Relaxed structures from a DFT study of these cases:
- dimethylbis(methylcyclopentadienyl)hafnium adsorbed on bare W(110)
- the reaction Hf(MeCp)2Me2 → HfC13H15* + H* + H* + CH3* (in which further bonds part too; Hf(MeCp)2Me2 = dimethylbis(methylcyclopentadienyl)hafnium) on bare W(110)
- the reaction Hf(MeCp)2Me2 → Hf(MeCp)2Me* + Me* (Hf(MeCp)2Me2 = dimethylbis(methylcyclopentadienyl)hafnium) on bare W(110)
- the reaction Hf(MeCp)2Me2 → Hf(MeCp)Me2* + MeCp* (Hf(MeCp)2Me2 = dimethylbis(methylcyclopentadienyl)hafnium) on bare W(110)

They can include metastable forms and reference structures, such as a clean host or a free molecule. Learned potentials proposed many of the starting structures, and made any amorphous part.

A slab (C14H20HfW64), relaxed in r2SCAN+rVV10 with the first 32 atoms held:
99
Lattice="10.9511 0 0 -3.6504 10.3248 0 0 0 30" pbc="T T F"
W 0.913 1.291 6
W 3.65 1.291 6
W 6.388 1.291 6
W 9.126 1.291 6
W 0 3.872 6
W 2.738 3.872 6
W 5.476 3.872 6
W 8.213 3.872 6
W -0.913 6.453 6
W 1.825 6.453 6
W 4.563 6.453 6
W 7.301 6.453 6
W -1.825 9.034 6
W 0.913 9.034 6
W 3.65 9.034 6
W 6.388 9.034 6
W 0 0 8.235
W 2.738 0 8.235
W 5.476 0 8.235
W 8.213 0 8.235
W -0.913 2.581 8.235
W 1.825 2.581 8.235
W 4.563 2.581 8.235
W 7.301 2.581 8.235
W -1.825 5.162 8.235
W 0.913 5.162 8.235
W 3.65 5.162 8.235
W 6.388 5.162 8.235
W -2.738 7.744 8.235
W 0 7.744 8.235
W 2.738 7.744 8.235
W 5.476 7.744 8.235
W 0.901 1.281 10.464
W 3.639 1.296 10.479
W 6.379 1.311 10.468
W 9.123 1.284 10.476
W -0.008 3.865 10.485
W 2.722 3.88 10.48
W 5.457 3.889 10.475
W 8.207 3.866 10.46
W -0.899 6.463 10.473
W 1.825 6.463 10.486
W 4.572 6.458 10.464
W 7.319 6.452 10.491
W -1.818 9.018 10.497
W 0.919 9.045 10.47
W 3.652 9.046 10.478
W 6.401 9.026 10.474
W 2.678 0.033 12.633
W 5.447 0.01 12.649
W 4.544 2.579 12.636
W 7.253 2.572 12.598
W 10.016 2.556 12.645
W 6.322 5.182 12.633
W 2.778 7.789 12.62
W 5.491 7.751 12.625
W 4.583 10.316 12.619
W 7.297 10.32 12.627
W 1.823 2.591 12.683
W 9.094 5.108 12.669
W 0.933 5.17 12.743
W 3.632 5.189 12.687
W 0.011 7.764 12.731
W -2.684 7.705 12.77
C 1.617 8.715 14.298
C 8.975 3.812 14.526
H 9.518 2.799 14.592
H 2.333 2.902 14.572
C 2.167 5.095 14.637
C 1.542 3.75 14.684
H 3.317 5.045 14.709
H 0.62 8.251 14.661
H 1.595 9.765 14.707
H 7.937 3.539 14.81
H 2.387 8.195 14.897
H 7.61 8.314 14.996
Hf -0.938 6.112 15.101
H -1.034 9.945 15.315
H 9.367 4.142 15.543
H 0.067 1.644 15.721
C 1.51 5.857 15.733
C 8.212 7.715 15.694
C 0.77 3.662 15.908
H 7.006 5.856 15.878
H 1.917 6.77 16.145
C 7.837 6.453 16.228
C -1.015 9.556 16.341
C -1.612 8.195 16.424
C 0.237 2.401 16.492
C 0.812 4.906 16.536
H 0.015 9.574 16.702
H -0.695 2.555 17.043
H -1.597 10.252 16.95
H 0.962 1.987 17.202
C 8.761 6.114 17.238
C -1.259 7.188 17.349
H 0.42 5.096 17.526
H 8.75 5.216 17.838
H -0.437 7.252 18.049

A slab (C14H20HfW64), relaxed in r2SCAN+rVV10 with the first 32 atoms held:
99
Lattice="10.9511 0 0 -3.6504 10.3248 0 0 0 30" pbc="T T F"
W 0.913 1.291 6
W 3.65 1.291 6
W 6.388 1.291 6
W 9.126 1.291 6
W 0 3.872 6
W 2.738 3.872 6
W 5.476 3.872 6
W 8.213 3.872 6
W -0.913 6.453 6
W 1.825 6.453 6
W 4.563 6.453 6
W 7.301 6.453 6
W -1.825 9.034 6
W 0.913 9.034 6
W 3.65 9.034 6
W 6.388 9.034 6
W 0 0 8.235
W 2.738 0 8.235
W 5.476 0 8.235
W 8.213 0 8.235
W -0.913 2.581 8.235
W 1.825 2.581 8.235
W 4.563 2.581 8.235
W 7.301 2.581 8.235
W -1.825 5.162 8.235
W 0.913 5.162 8.235
W 3.65 5.162 8.235
W 6.388 5.162 8.235
W -2.738 7.744 8.235
W 0 7.744 8.235
W 2.738 7.744 8.235
W 5.476 7.744 8.235
W 0.916 1.287 10.481
W 3.653 1.289 10.464
W 6.39 1.293 10.478
W 9.125 1.289 10.487
W -0.002 3.863 10.461
W 2.728 3.876 10.488
W 5.465 3.88 10.481
W 8.212 3.871 10.48
W -0.899 6.439 10.481
W 1.84 6.45 10.482
W 4.556 6.462 10.486
W 7.305 6.45 10.465
W -1.825 9.033 10.467
W 0.927 9.027 10.477
W 3.656 9.037 10.468
W 6.392 9.031 10.483
W 5.485 0.021 12.615
W 8.215 0.002 12.638
W 1.825 2.544 12.614
W 4.56 2.568 12.635
W 10.036 2.577 12.633
W 6.4 5.163 12.63
W 9.112 5.155 12.631
W -2.723 7.735 12.635
W -0.03 7.779 12.612
W 5.504 7.754 12.61
W -3.646 10.322 12.649
W -0.896 10.322 12.638
W 7.303 2.573 12.653
W 3.658 5.146 12.73
W 0.9 5.13 12.76
W 2.755 7.751 12.758
C 1.087 7.011 14.5
C 2.455 5.105 14.799
H 0.184 7.625 14.782
C 1.038 5.538 14.854
C 3.333 6.292 14.875
C 2.449 7.47 14.984
H 2.806 8.502 15.001
H 2.747 4.189 15.299
H 5.252 7.126 15.437
H 0.308 5.093 15.519
H 5.195 5.362 15.479
C 4.615 6.266 15.671
H -1.36 9.823 15.84
H 1.401 10.25 15.842
H -1.548 6.628 15.96
H 4.38 6.301 16.743
C 1.286 9.768 16.807
C -1.032 6.598 16.93
Hf 1.107 7.276 16.929
C -1.296 9.914 16.929
H 2.155 0.636 17.175
H -0.984 5.535 17.216
H -2.09 9.31 17.365
H 3.389 9.349 17.423
C 0.047 9.516 17.442
C 2.332 9.302 17.645
H -1.692 7.08 17.654
H 2.033 4.774 17.759
C 2.019 5.753 18.254
H 3.031 5.954 18.616
C 0.339 8.866 18.67
C 1.745 8.753 18.806
H 1.384 5.65 19.144
H -0.398 8.515 19.378
H 2.269 8.303 19.633

A slab (C14H20HfW64), relaxed in r2SCAN+rVV10 with the first 32 atoms held:
99
Lattice="10.9511 0 0 -3.6504 10.3248 0 0 0 30" pbc="T T F"
W 0.913 1.291 6
W 3.65 1.291 6
W 6.388 1.291 6
W 9.126 1.291 6
W 0 3.872 6
W 2.738 3.872 6
W 5.476 3.872 6
W 8.213 3.872 6
W -0.913 6.453 6
W 1.825 6.453 6
W 4.563 6.453 6
W 7.301 6.453 6
W -1.825 9.034 6
W 0.913 9.034 6
W 3.65 9.034 6
W 6.388 9.034 6
W 0 0 8.235
W 2.738 0 8.235
W 5.476 0 8.235
W 8.213 0 8.235
W -0.913 2.581 8.235
W 1.825 2.581 8.235
W 4.563 2.581 8.235
W 7.301 2.581 8.235
W -1.825 5.162 8.235
W 0.913 5.162 8.235
W 3.65 5.162 8.235
W 6.388 5.162 8.235
W -2.738 7.744 8.235
W 0 7.744 8.235
W 2.738 7.744 8.235
W 5.476 7.744 8.235
W 0.917 1.286 10.483
W 3.654 1.279 10.477
W 6.388 1.293 10.48
W 9.132 1.297 10.468
W -0.001 3.865 10.474
W 2.738 3.863 10.476
W 5.455 3.873 10.471
W 8.197 3.875 10.483
W 4.551 6.449 10.467
W -0.922 6.461 10.482
W 1.827 6.456 10.475
W 7.298 6.454 10.469
W -1.806 9.025 10.492
W 0.92 9.02 10.485
W 3.658 9.051 10.46
W 6.398 9.05 10.476
W 1.834 2.551 12.646
W 4.547 2.622 12.636
W 7.307 2.627 12.63
W 10.032 2.557 12.634
W -1.813 5.135 12.637
W 0.861 5.082 12.583
W 5.485 7.765 12.631
W -0.902 10.314 12.643
W 10.938 0.005 12.659
W 5.485 0.065 12.65
W 3.618 5.168 12.706
W 6.385 5.188 12.671
W -2.726 7.712 12.683
W 0.019 7.714 12.727
W 2.728 7.702 12.693
W 4.566 10.324 12.703
C 6.53 6.886 14.403
H 0.557 6.705 14.537
H 5.801 0.519 14.562
C 6.954 0.453 14.581
H 2.684 5.348 14.587
H 6.615 5.733 14.574
C 2.832 6.489 14.634
H 7.602 7.21 14.639
C 1.545 7.296 14.62
H 7.185 1.454 14.986
Hf 4.812 8.828 15.23
H 6.072 7.035 15.417
H -3.11 9.875 15.535
H 0.381 9.868 15.47
H 3.282 10.16 15.544
H 9.531 1.349 15.832
C 1.586 8.134 15.814
C 3.585 6.914 15.861
H -0.456 8.552 16.244
C 0.51 9.068 16.214
C 6.968 9.763 16.169
C 9.592 0.401 16.345
H 4.15 6.172 16.419
H -2.598 7.356 16.546
C 2.732 7.864 16.537
C 6.71 8.666 17.035
H 0.706 9.516 17.19
C 7.632 7.531 17.344
C 5.026 10.209 17.292
H 7.093 6.6 17.53
H 2.908 8.271 17.525
H 7.787 0.38 17.652
C 5.493 8.933 17.7
H 8.2 7.765 18.249
H 5.031 8.283 18.429

A slab (C14H20HfW64), relaxed in r2SCAN+rVV10 with the first 32 atoms held:
99
Lattice="10.9511 0 0 -3.6504 10.3248 0 0 0 30" pbc="T T F"
W 0.913 1.291 6
W 3.65 1.291 6
W 6.388 1.291 6
W 9.126 1.291 6
W 0 3.872 6
W 2.738 3.872 6
W 5.476 3.872 6
W 8.213 3.872 6
W -0.913 6.453 6
W 1.825 6.453 6
W 4.563 6.453 6
W 7.301 6.453 6
W -1.825 9.034 6
W 0.913 9.034 6
W 3.65 9.034 6
W 6.388 9.034 6
W 0 0 8.235
W 2.738 0 8.235
W 5.476 0 8.235
W 8.213 0 8.235
W -0.913 2.581 8.235
W 1.825 2.581 8.235
W 4.563 2.581 8.235
W 7.301 2.581 8.235
W -1.825 5.162 8.235
W 0.913 5.162 8.235
W 3.65 5.162 8.235
W 6.388 5.162 8.235
W -2.738 7.744 8.235
W 0 7.744 8.235
W 2.738 7.744 8.235
W 5.476 7.744 8.235
W 0.919 1.282 10.484
W 3.648 1.292 10.477
W 6.387 1.292 10.474
W 9.126 1.29 10.484
W -0.003 3.853 10.46
W 2.724 3.879 10.501
W 5.46 3.883 10.484
W 8.209 3.872 10.47
W -0.897 6.446 10.483
W 7.306 6.45 10.468
W 1.839 6.453 10.477
W 4.559 6.456 10.481
W -1.817 9.029 10.477
W 0.919 9.032 10.475
W 6.395 9.034 10.482
W 3.656 9.055 10.458
W 4.583 2.57 12.618
W 7.294 2.579 12.645
W 10.02 2.563 12.61
W 9.102 5.149 12.635
W 6.402 5.179 12.635
W -2.716 7.73 12.644
W 5.515 7.754 12.618
W -3.647 10.314 12.648
W -0.895 10.296 12.634
W 1.832 10.312 12.634
W 4.56 10.318 12.636
W 1.829 2.549 12.678
W 0.858 5.13 12.713
W -0.008 7.737 12.664
W 2.762 7.749 12.661
W 3.686 5.158 12.775
C 1.253 6.684 14.512
C 2.781 6.76 14.641
H 1.557 2.298 14.765
C 2.04 4.482 14.9
H 4.262 4.988 14.915
C 0.853 5.302 14.881
C 3.222 5.358 15.039
H 0.657 7.491 14.966
H 3.22 7.621 15.185
C 2.041 3.08 15.417
H -0.045 5.07 15.438
H 5.881 7.058 15.574
H 3.044 2.729 15.653
H 4.6 9.542 15.829
H 1.412 3.009 16.311
C 5.533 6.999 16.601
H 1.754 8.893 16.766
C 4.843 9.485 16.894
H 5.78 10.032 17.029
H 5.896 4.86 17.102
Hf 3.151 6.375 17.1
H 0.699 7.596 17.315
C 5.554 5.838 17.411
C 1.703 8.029 17.438
C 4.996 8.073 17.355
H 4.063 10.006 17.451
H 1.178 4.651 17.994
H 2.709 3.855 18.397
C 2.201 4.824 18.357
H 1.752 8.415 18.463
C 4.669 7.556 18.633
C 5.02 6.18 18.674
H 2.109 5.18 19.391
H 4.22 8.122 19.437
H 4.891 5.514 19.514

A slab (C14H20HfW64), relaxed in r2SCAN+rVV10 with the first 32 atoms held:
99
Lattice="10.9511 0 0 -3.6504 10.3248 0 0 0 30" pbc="T T F"
W 0.913 1.291 6
W 3.65 1.291 6
W 6.388 1.291 6
W 9.126 1.291 6
W 0 3.872 6
W 2.738 3.872 6
W 5.476 3.872 6
W 8.213 3.872 6
W -0.913 6.453 6
W 1.825 6.453 6
W 4.563 6.453 6
W 7.301 6.453 6
W -1.825 9.034 6
W 0.913 9.034 6
W 3.65 9.034 6
W 6.388 9.034 6
W 0 0 8.235
W 2.738 0 8.235
W 5.476 0 8.235
W 8.213 0 8.235
W -0.913 2.581 8.235
W 1.825 2.581 8.235
W 4.563 2.581 8.235
W 7.301 2.581 8.235
W -1.825 5.162 8.235
W 0.913 5.162 8.235
W 3.65 5.162 8.235
W 6.388 5.162 8.235
W -2.738 7.744 8.235
W 0 7.744 8.235
W 2.738 7.744 8.235
W 5.476 7.744 8.235
W 0.905 1.291 10.474
W 3.652 1.292 10.474
W 6.397 1.296 10.472
W 9.132 1.281 10.471
W -0.014 3.884 10.493
W 2.723 3.876 10.467
W 5.47 3.874 10.461
W 8.212 3.859 10.464
W 7.323 6.447 10.485
W -0.903 6.464 10.485
W 1.811 6.461 10.483
W 4.567 6.453 10.462
W -1.812 9.023 10.499
W 0.915 9.047 10.479
W 3.651 9.038 10.474
W 6.405 9.028 10.478
W 0 0.006 12.632
W 1.834 2.575 12.618
W 4.541 2.602 12.628
W 7.26 2.561 12.59
W 3.666 5.163 12.611
W 6.353 5.16 12.607
W 2.781 7.72 12.607
W 5.471 7.738 12.612
W 4.556 10.299 12.637
W 2.713 0.043 12.652
W -0.882 2.56 12.672
W 9.108 5.102 12.7
W 0.92 5.194 12.74
W 1.828 10.292 12.655
W 8.22 7.698 12.764
W -0.007 7.755 12.756
C 0.371 9.604 14.328
H 1.981 4.781 14.549
H 9.624 2.8 14.623
C 9.071 3.809 14.558
H 7.253 8.138 14.661
H 0.234 8.558 14.748
H 1.352 9.962 14.745
H -0.4 10.208 14.846
H 8.049 3.536 14.873
H 6.793 5.526 15.221
C 1.294 5.253 15.305
Hf -1.028 6.126 15.291
H 1.935 7.396 15.26
C 7.797 7.509 15.408
H 0.652 2.526 15.462
H -1.457 4.135 15.575
H -2.214 10.07 15.715
C 7.45 6.184 15.774
C 1.393 6.609 15.763
C 0.666 2.998 16.448
C 0.699 4.484 16.355
C -2.363 8.068 16.458
C -2.045 9.514 16.639
H -0.19 2.637 17.023
H 1.575 2.656 16.953
C 8.095 5.883 16.989
C 0.771 6.687 17.016
H -1.02 9.687 16.976
C 0.333 5.383 17.374
C -2.179 7.056 17.417
H -2.714 9.932 17.398
H 8.027 4.951 17.532
H 0.66 7.582 17.609
H -0.163 5.107 18.294
H -1.635 7.168 18.343

A slab (C14H20HfW64), relaxed in r2SCAN+rVV10 with the first 32 atoms held:
99
Lattice="10.9511 0 0 -3.6504 10.3248 0 0 0 30" pbc="T T F"
W 0.913 1.291 6
W 3.65 1.291 6
W 6.388 1.291 6
W 9.126 1.291 6
W 0 3.872 6
W 2.738 3.872 6
W 5.475 3.872 6
W 8.213 3.872 6
W -0.913 6.453 6
W 1.825 6.453 6
W 4.563 6.453 6
W 7.301 6.453 6
W -1.825 9.034 6
W 0.913 9.034 6
W 3.65 9.034 6
W 6.388 9.034 6
W 0 0 8.235
W 2.738 0 8.235
W 5.476 0 8.235
W 8.213 0 8.235
W -0.913 2.581 8.235
W 1.825 2.581 8.235
W 4.563 2.581 8.235
W 7.301 2.581 8.235
W -1.825 5.162 8.235
W 0.913 5.162 8.235
W 3.65 5.162 8.235
W 6.388 5.162 8.235
W -2.738 7.744 8.235
W 0 7.744 8.235
W 2.738 7.744 8.235
W 5.475 7.744 8.235
W 0.915 1.289 10.468
W 3.666 1.278 10.49
W 6.378 1.299 10.471
W 9.131 1.286 10.457
W 0 3.873 10.488
W 2.746 3.859 10.48
W 5.46 3.884 10.474
W 8.215 3.864 10.484
W -0.918 6.442 10.463
W 1.829 6.447 10.482
W 4.539 6.461 10.49
W 7.297 6.46 10.473
W -1.821 9.026 10.468
W 0.925 9.017 10.489
W 3.635 9.036 10.492
W 6.401 9.032 10.454
W 0.016 0.014 12.606
W 8.255 0.088 12.568
W 1.875 2.53 12.622
W 7.321 2.621 12.595
W 0.883 5.13 12.644
W 6.396 5.166 12.624
W 8.209 7.736 12.635
W 5.497 7.753 12.642
W 5.506 0.058 12.745
W -0.883 2.579 12.674
W 4.549 2.571 12.707
W 3.634 5.165 12.684
W 9.094 5.185 12.654
W -0.031 7.72 12.666
W -0.92 10.269 12.67
W 2.736 7.781 12.83
C -0.625 4.29 14.35
C 4.121 7.757 14.524
C 5.303 1.186 14.702
H 4.8 2.215 14.729
H -0.659 3.237 14.747
H 0.352 4.688 14.721
H 3.963 5.531 14.747
C 3.383 6.498 14.747
H 5.26 7.735 14.675
H -1.405 4.839 14.922
H 6.308 1.383 15.093
Hf 0.649 9.135 15.087
C 3.341 8.771 15.238
H -2.486 9.986 15.179
H 3.749 9.758 15.428
H 4.754 0.823 15.62
H 2.505 2.1 15.689
C 2.453 6.707 15.818
H -1.909 7.439 15.805
C -1.71 9.664 15.861
H 2.087 4.634 16.156
C 2.452 8.084 16.176
C -1.423 8.314 16.211
C 1.821 5.602 16.586
H 0.731 5.674 16.612
C 2.731 0.197 16.658
C 2.627 1.685 16.696
H 3.505 2.146 17.154
C -0.419 8.344 17.202
H 2.291 8.416 17.196
H 1.752 1.98 17.281
C -0.084 9.702 17.455
H 2.165 5.622 17.626
H 0.021 7.488 17.691
H 0.649 10.058 18.166

A slab (C14H20HfW64), relaxed in r2SCAN+rVV10 with the first 32 atoms held:
99
Lattice="10.9511 0 0 -3.6504 10.3248 0 0 0 30" pbc="T T F"
W 0.913 1.291 6
W 3.65 1.291 6
W 6.388 1.291 6
W 9.126 1.291 6
W 0 3.872 6
W 2.738 3.872 6
W 5.476 3.872 6
W 8.213 3.872 6
W -0.913 6.453 6
W 1.825 6.453 6
W 4.563 6.453 6
W 7.301 6.453 6
W -1.825 9.034 6
W 0.913 9.034 6
W 3.65 9.034 6
W 6.388 9.034 6
W 0 0 8.235
W 2.738 0 8.235
W 5.476 0 8.235
W 8.213 0 8.235
W -0.913 2.581 8.235
W 1.825 2.581 8.235
W 4.563 2.581 8.235
W 7.301 2.581 8.235
W -1.825 5.162 8.235
W 0.913 5.162 8.235
W 3.65 5.162 8.235
W 6.388 5.162 8.235
W -2.738 7.744 8.235
W 0 7.744 8.235
W 2.738 7.744 8.235
W 5.476 7.744 8.235
W 0.913 1.284 10.483
W 3.664 1.273 10.481
W 6.393 1.295 10.469
W 9.134 1.287 10.468
W -0.006 3.872 10.487
W 2.724 3.863 10.453
W 5.46 3.892 10.468
W 8.209 3.869 10.48
W -0.92 6.432 10.464
W 1.834 6.435 10.488
W 4.551 6.473 10.476
W 7.296 6.462 10.472
W -1.826 9.033 10.472
W 0.923 9.02 10.483
W 3.65 9.044 10.493
W 6.39 9.054 10.466
W 0.009 0.007 12.634
W 1.858 2.536 12.598
W 4.559 2.593 12.625
W 7.276 2.636 12.585
W 6.4 5.194 12.645
W -0.03 7.722 12.641
W -2.747 7.771 12.62
W 8.225 0.032 12.66
W 5.524 0.058 12.725
W -0.89 2.587 12.669
W 0.888 5.125 12.683
W 3.607 5.073 12.722
W 9.087 5.2 12.652
W 5.465 7.746 12.675
W -0.858 10.294 12.716
W 2.693 7.73 12.784
C -0.724 4.272 14.392
C 5.047 6.132 14.501
C 4.427 7.528 14.639
H 7.843 0.117 14.678
C 6.695 0.209 14.698
H -0.817 3.203 14.743
C 3.98 5.131 14.831
C 2.727 5.867 14.778
H 0.209 4.629 14.863
H -1.547 4.814 14.909
C 2.959 7.334 14.925
Hf 1.056 8.93 14.946
H 6.003 5.934 15.007
H 6.556 1.188 15.163
H 1.849 5.445 15.255
H 4.926 8.266 15.266
H 5.131 3.458 15.505
H 2.932 9.822 15.573
H -1.994 8.369 15.65
H 3.391 3.321 15.806
C 4.235 4.018 15.8
H 2.67 7.718 15.932
H 2.442 0.579 16.013
C -1.118 8.683 16.195
C -0.696 10.025 16.381
H 4.385 4.391 16.823
C -0.175 7.839 16.821
H 4.899 1.693 16.919
H -0.214 6.759 16.852
C 0.498 10.019 17.152
C 0.818 8.664 17.421
C 4.888 0.89 17.656
H 5.921 0.645 17.908
H 1.654 8.327 18.018
H 4.411 1.283 18.558

A slab (C14H20HfW64), relaxed in r2SCAN+rVV10 with the first 32 atoms held:
99
Lattice="10.9511 0 0 -3.6504 10.3248 0 0 0 30" pbc="T T F"
W 0.913 1.291 6
W 3.65 1.291 6
W 6.388 1.291 6
W 9.126 1.291 6
W 0 3.872 6
W 2.738 3.872 6
W 5.476 3.872 6
W 8.213 3.872 6
W -0.913 6.453 6
W 1.825 6.453 6
W 4.563 6.453 6
W 7.301 6.453 6
W -1.825 9.034 6
W 0.913 9.034 6
W 3.65 9.034 6
W 6.388 9.034 6
W 0 0 8.235
W 2.738 0 8.235
W 5.476 0 8.235
W 8.213 0 8.235
W -0.913 2.581 8.235
W 1.825 2.581 8.235
W 4.563 2.581 8.235
W 7.301 2.581 8.235
W -1.825 5.162 8.235
W 0.913 5.162 8.235
W 3.65 5.162 8.235
W 6.388 5.162 8.235
W -2.738 7.744 8.235
W 0 7.744 8.235
W 2.738 7.744 8.235
W 5.476 7.744 8.235
W 5.465 3.866 10.445
W 0.911 1.291 10.488
W 3.653 1.282 10.471
W 6.397 1.288 10.476
W 9.132 1.289 10.489
W -0.002 3.863 10.488
W 2.728 3.875 10.489
W 8.206 3.871 10.481
W -0.913 6.446 10.49
W 1.822 6.438 10.472
W 4.57 6.451 10.476
W 7.296 6.458 10.472
W -1.817 9.034 10.462
W 0.913 9.019 10.456
W 6.392 9.045 10.504
W 3.673 9.055 10.477
W 4.558 2.605 12.608
W 7.312 2.62 12.604
W -1.779 5.141 12.647
W 6.376 5.156 12.632
W 2.732 7.708 12.606
W -0.878 10.283 12.616
W 5.485 0.028 12.657
W 1.869 2.565 12.662
W 10.04 2.572 12.673
W 3.649 5.14 12.684
W -2.723 7.727 12.658
W 0 7.741 12.687
W 5.444 7.786 12.739
W 7.301 10.319 12.667
W 0.918 5.184 12.769
W 4.525 10.302 12.781
H 0.39 1.659 13.746
H -0.546 4.267 13.808
C 6.863 6.712 14.205
C 2.528 6.134 14.278
C 1.359 7.069 14.282
H 5.513 0.689 14.529
H 5.93 7.37 14.602
C 6.596 0.306 14.666
H 6.701 5.731 14.722
H 7.742 7.151 14.746
H 7.013 1.179 15.175
Hf 3.842 8.411 15.31
C 3.037 6.11 15.645
H 0.054 9.342 15.568
H 2.649 9.966 15.567
C 1.231 7.546 15.667
H 6.958 8.71 15.903
H 9.191 0.612 15.962
H 3.788 5.415 15.995
H -0.826 7.926 16.088
C 0.143 8.43 16.17
C 6.036 8.83 16.449
C 2.16 6.867 16.459
C 5.296 10.034 16.5
H 6.404 6.013 16.824
H 0.305 8.705 17.214
C 5.408 7.871 17.29
C 4.206 9.83 17.38
H 2.199 6.935 17.536
H 7.106 0.235 17.648
C 5.91 6.513 17.657
C 4.282 8.508 17.863
H 5.099 5.871 18.005
H 6.641 6.587 18.468
H 3.612 8.06 18.58

A slab (C14H20HfW64), relaxed in r2SCAN+rVV10 with the first 32 atoms held:
99
Lattice="10.9511 0 0 -3.6504 10.3248 0 0 0 30" pbc="T T F"
W 0.913 1.291 6
W 3.65 1.291 6
W 6.388 1.291 6
W 9.126 1.291 6
W 0 3.872 6
W 2.738 3.872 6
W 5.476 3.872 6
W 8.213 3.872 6
W -0.913 6.453 6
W 1.825 6.453 6
W 4.563 6.453 6
W 7.301 6.453 6
W -1.825 9.034 6
W 0.913 9.034 6
W 3.65 9.034 6
W 6.388 9.034 6
W 0 0 8.235
W 2.738 0 8.235
W 5.476 0 8.235
W 8.213 0 8.235
W -0.913 2.581 8.235
W 1.825 2.581 8.235
W 4.563 2.581 8.235
W 7.301 2.581 8.235
W -1.825 5.162 8.235
W 0.913 5.162 8.235
W 3.65 5.162 8.235
W 6.388 5.162 8.235
W -2.738 7.744 8.235
W 0 7.744 8.235
W 2.738 7.744 8.235
W 5.476 7.744 8.235
W 0.917 1.285 10.482
W 3.654 1.279 10.477
W 6.388 1.293 10.48
W 9.132 1.297 10.468
W 0 3.865 10.474
W 2.739 3.863 10.475
W 5.455 3.873 10.471
W 8.197 3.875 10.483
W 4.551 6.449 10.466
W -0.922 6.462 10.482
W 1.828 6.456 10.476
W 7.298 6.454 10.47
W -1.806 9.025 10.492
W 0.92 9.02 10.485
W 3.658 9.051 10.46
W 6.398 9.051 10.477
W 5.484 0.066 12.65
W 1.835 2.551 12.645
W 4.547 2.622 12.636
W 7.307 2.627 12.63
W 10.033 2.557 12.634
W -1.814 5.135 12.637
W 0.86 5.082 12.582
W 5.484 7.764 12.63
W -0.902 10.314 12.643
W 8.216 0 12.703
W 10.938 0.005 12.66
W 3.618 5.168 12.705
W 6.385 5.187 12.671
W -2.726 7.712 12.684
W 0.02 7.713 12.728
W 2.728 7.702 12.693
C 6.53 6.887 14.402
H 0.559 6.709 14.539
C 6.957 0.45 14.581
H 5.804 0.517 14.561
H 2.686 5.349 14.589
H 6.607 5.733 14.574
C 2.834 6.489 14.634
H 7.607 7.203 14.633
C 1.549 7.298 14.622
H 7.188 1.449 14.989
Hf 4.824 8.83 15.227
H 6.083 7.037 15.421
H -3.105 9.907 15.529
H 0.38 9.863 15.465
H 3.284 10.153 15.541
H 9.517 1.36 15.84
C 1.592 8.136 15.815
C 3.591 6.916 15.859
C 0.517 9.071 16.216
C 6.975 9.783 16.164
C 9.589 0.409 16.347
H -0.447 8.553 16.259
H 4.155 6.173 16.417
H -2.569 7.387 16.52
C 2.74 7.867 16.536
C 6.731 8.68 17.025
H 0.719 9.529 17.186
C 7.666 7.554 17.325
C 5.031 10.203 17.293
H 7.139 6.617 17.516
H 2.918 8.274 17.524
H 7.787 0.362 17.657
C 5.512 8.929 17.692
H -2.71 7.793 18.224
H 5.058 8.27 18.419
